Relaxed structures from a DFT study of these cases:
- solid Nb(NtBu)(NMe2)3; molecular crystal, 2 formula units per primitive cell, an ordered model of a disordered crystal
- gaseous Nb(NtBu)(NMe2)3; 2 formula units per primitive cell, an ordered model of a disordered crystal

They can include metastable forms, forms that only their symmetry keeps from distorting, and reference structures, such as a clean host or a free molecule. Many lattices were held, and may come from another functional.

The crystal (NbC10H27N4), relaxed in rev-vdW-DF2 with the lattice free:
{"group": "R-3", "cell": {"a": 11.196, "c": 21.115}, "sites": [["C", "6c", 0, 0, 0.3265], ["C", "18f", 0.0323, 0.4112, 0.8446], ["C", "18f", 0.0346, 0.8204, 0.921], ["C", "18f", 0.0704, 0.1493, 0.3508], ["H", "18f", 0.0107, 0.5456, 0.5886], ["H", "18f", 0.0109, 0.3031, 0.8461], ["H", "18f", 0.0159, 0.2017, 0.3332], ["H", "18f", 0.0291, 0.8219, 0.3343], ["H", "18f", 0.0394, 0.4486, 0.8933], ["H", "18f", 0.0514, 0.2612, 0.0509], ["H", "18f", 0.0577, 0.5904, 0.1785], ["H", "18f", 0.0698, 0.1515, 0.403], ["H", "18f", 0.0705, 0.9197, 0.9456], ["N", "6c", 0, 0, 0.2582], ["N", "18f", 0.0078, 0.1746, 0.1436], ["Nb", "6c", 0, 0, 0.1738]]}

A free molecule (10 C, 27 H, 4 N and 1 Nb atoms), relaxed in rev-vdW-DF2:
42
pbc="F F F"
H -2.118 -2.449 1.153
H -1.533 -3.886 0.269
H -2.842 -2.876 -0.415
H -0.23 -3.536 -1.847
H 0.128 -1.86 -2.356
H -1.535 -2.506 -2.496
H -1.638 -0.768 2.923
H -3.275 -0.131 2.604
H -2.044 0.898 3.397
H -3.545 1.639 0.846
H -2.099 2.148 -0.075
H -2.292 2.634 1.637
H 0.057 -2.5 2.359
H 1.064 -1.77 3.641
H 1.816 -2.767 2.359
H 2.614 0.103 3.021
H 2.603 0.689 1.332
H 3.328 -0.899 1.727
H 2.384 2.583 -0.395
H 2.905 2.715 -2.099
H 3.094 1.168 -1.223
H 1.787 -0.022 -3.052
H 1.567 1.519 -3.931
H 0.144 0.533 -3.483
H -0.868 2.544 -2.298
H 0.556 3.539 -2.717
H 0.047 3.378 -1.011
N 0.471 0.728 -0.819
N -0.899 -2.016 -0.528
N -1.753 0.604 1.309
N 1.204 -0.826 1.738
C -1.886 -2.841 0.148
C -0.62 -2.498 -1.868
C -2.197 0.13 2.61
C -2.451 1.812 0.908
C 1.027 -2.013 2.559
C 2.495 -0.203 1.961
C 2.444 2.046 -1.354
C 1.141 0.864 -3.154
C 0.138 2.845 -1.97
C 1.041 1.608 -1.81
Nb -0.232 -0.358 0.403

A free molecule (10 C, 27 H, 4 N and 1 Nb atoms), relaxed in rev-vdW-DF2:
42
pbc="F F F"
H 1.525 0.051 -3.898
H 2.812 -0.641 -2.865
H 2.151 0.969 -2.501
H 0.143 -1.997 -3.458
H -0.225 -2.424 -1.76
H 1.429 -2.653 -2.407
H 2.096 -0.073 2.151
H 2.363 1.648 2.564
H 3.58 0.763 1.603
H 2.187 3.343 0.756
H 1.758 2.818 -0.889
H 3.382 2.456 -0.239
H -0.921 3.611 -1.906
H -1.725 2.324 -2.855
H 0.033 2.264 -2.588
H -2.492 3.123 -0.011
H -2.549 1.457 0.636
H -3.258 1.824 -0.966
H -2.467 -0.223 2.533
H -3.012 -1.913 2.734
H -3.138 -1.116 1.138
H -1.823 -3.036 0.11
H -1.643 -3.821 1.705
H -0.195 -3.437 0.728
H 0.763 -2.156 2.706
H -0.699 -2.486 3.68
H -0.155 -0.801 3.423
N -0.501 -0.769 0.76
N 0.87 -0.644 -1.995
N 1.807 1.259 0.55
N -1.135 1.752 -0.892
C 1.879 -0.041 -2.851
C 0.537 -1.991 -2.42
C 2.489 0.879 1.773
C 2.305 2.519 0.022
C -0.928 2.52 -2.108
C -2.416 2.049 -0.278
C -2.52 -1.208 2.044
C -1.198 -3.086 1.015
C -0.247 -1.792 2.953
C -1.108 -1.701 1.68
Nb 0.247 0.379 -0.374
